Relaxed structures from a DFT study of N on O's site in amorphous In-Ga-Zn oxide (In:Ga:Zn = 2:1:1)

They can include metastable forms and reference structures, such as a clean host or a free molecule. Learned potentials proposed many of the starting structures, and made any amorphous part.

A periodic cell (Ga18In36NO98Zn18, charge -1), relaxed in HSE06:
171
Lattice="13.1901 0 0 0 13.1901 0 0 0 13.1901" pbc="T T T"
O 2.084 1.34 0.089
N 3.028 4.007 0.11
O 6.51 4.136 0.082
O 13.056 12.887 0.072
In 7.024 2.105 0.231
O 4.48 6.53 0.244
O 10.979 1.684 0.374
O 1.26 10.246 0.379
Ga 9.293 4.868 0.536
O 10.107 11.43 0.493
In 5.45 11.739 0.51
O 11.112 4.921 0.692
In 9.804 9.487 0.696
Zn 4.754 4.6 0.881
Zn 7.071 7.348 0.97
O 11.796 8.78 1.122
O 4.194 10.043 1.124
O 4.957 2.425 1.205
Ga 1.938 2.933 1.163
O 0.112 3.269 1.182
O 8.678 3.213 1.264
O 2.071 6.883 1.435
In 3.851 8.066 1.578
Zn 12.401 1.57 1.681
In 0.594 11.801 1.704
O 8.256 5.827 1.842
O 8.48 8.524 1.942
Zn 9.788 1.767 1.983
O 7.026 11.327 2.042
O 7.148 0.995 2.053
O 4.481 12.814 2.116
Ga 5.323 1.184 2.438
O 5.814 7.88 2.503
In 11.925 4.574 2.578
O 9.752 0.004 2.805
In 7.458 4.067 2.765
Zn 6.86 9.571 2.778
Ga 7.987 12.693 2.802
O 13.142 0.325 2.926
O 2.41 2.525 2.883
O 5.521 4.705 2.888
O 12.315 10.88 2.947
O 11.194 2.695 3.044
Ga 12.047 9.075 2.965
O 1.998 11.269 3.057
In 9.085 7.043 3.406
In 1.669 6.657 3.451
O 3.074 8.25 3.534
Ga 3.579 12.037 3.472
O 0.44 4.961 3.682
O 10.754 5.873 3.74
O 13.175 7.921 3.808
In 3.837 3.581 3.938
In 11.437 12.569 3.946
Zn 1.361 1.324 3.977
In 5.277 6.527 4.009
O 10.501 8.585 4.013
O 5.197 1.951 4.069
O 8.31 2.987 4.273
O 3.392 5.581 4.279
O 4.661 10.772 4.281
O 7.552 12.92 4.627
O 2.712 -0.001 4.731
O 7.406 9.77 4.665
Zn 10.248 2.716 4.765
O 7.408 6.633 4.776
Zn 1.286 11.608 4.842
Ga 3.65 9.312 4.876
Zn 9.332 9.725 5.093
In 11.853 7.07 5.218
In 6.808 1.962 5.33
O 10.352 11.298 5.325
O 10.714 0.886 5.446
O 0.609 2.131 5.548
In 6.231 11.434 5.53
In 0.295 4.133 5.597
O 4.768 7.913 5.583
O 12.903 12.258 5.675
O 2.296 10.195 5.758
O 3.198 2.971 5.869
O 11.454 3.713 5.956
O 5.996 3.901 6.084
In 6.909 8.418 6.224
In 9.175 12.89 6.17
O 0.259 6.083 6.318
O 5.308 0.026 6.356
Zn 12.438 1.072 6.4
Zn 7.365 5.312 6.439
In 3.377 0.884 6.545
O 10.444 6.463 6.644
O 12.129 8.717 6.796
In 11.9 10.815 6.835
O 8.845 9.055 6.943
O 7.868 1.291 6.982
Ga 4.405 3.769 7.009
O 5.588 9.98 7.01
O 8.766 4.16 7.082
Ga 10.518 4.718 7.146
O 7.706 11.715 7.143
O 6.508 6.816 7.501
In 4.272 7.21 7.509
Zn 0.525 7.585 7.539
In 2.155 10.563 7.732
Zn 10.237 7.931 7.803
O 2.371 8.232 7.82
O 2.47 12.732 7.916
O 4.483 2.193 7.985
O 3.944 5.223 8.02
O 10.416 11.922 7.973
In 6.475 13.158 8.063
O 12.724 1.136 8.296
O 0.162 10.909 8.431
In 8.281 2.684 8.499
In 8.746 10.466 8.564
O 11.219 4.403 8.845
Zn 0.707 12.973 8.873
O 9.993 1.639 8.969
In 5.309 10.096 9.065
O 4.653 8.158 9.315
O 10.549 9.299 9.3
Zn 7.064 7.317 9.353
Ga 10.05 13.065 9.383
O 9.022 6.995 9.476
O 3.135 10.434 9.533
O 6.707 1.431 9.554
In 11.88 2.509 9.555
O 0.384 7.884 9.584
O 7.25 9.384 9.643
O 5.432 12.128 9.588
Ga 4.984 2.143 9.723
Zn 12.522 9.654 9.729
O 8.073 4.162 9.838
O 8.445 12.245 9.759
Zn 4.222 5.213 9.964
In 2.568 8.278 10.028
In 9.873 5.14 10.341
In 3.359 12.416 10.37
O 3.675 1.268 10.619
O 5.878 6.332 10.623
Ga 9.976 8.102 10.638
O 5.06 3.639 10.748
O 1.295 12.773 10.692
O 3.089 6.411 10.921
O 10.921 0.119 11.004
Ga 13.007 6.746 10.997
O 11.198 6.764 10.993
In 7.048 13.003 11.148
O 13.122 2.171 11.283
O 10.68 3.264 11.278
In 6.89 4.725 11.389
O 0.386 5.131 11.626
O 12.251 10.034 11.637
Zn 7.367 9.567 11.673
Ga 4.88 7.429 11.846
O 3.507 8.809 11.858
Ga 0.863 0.753 12.024
O 8.365 1.296 12.028
Ga 10.14 1.59 11.973
O 9.2 8.937 12.01
O 8.766 5.488 12.128
O 6.811 11.283 12.232
O 0.765 7.688 12.255
O 3.705 11.81 12.332
In 11.51 11.851 12.352
O 5.707 0.698 12.532
In 3.932 2.119 12.521
In 12.352 3.725 12.549
O 6.4 8.203 12.603
In 2.171 5.87 12.775
Ga 3.007 10.247 12.907
Ga 13.125 9.088 13.008
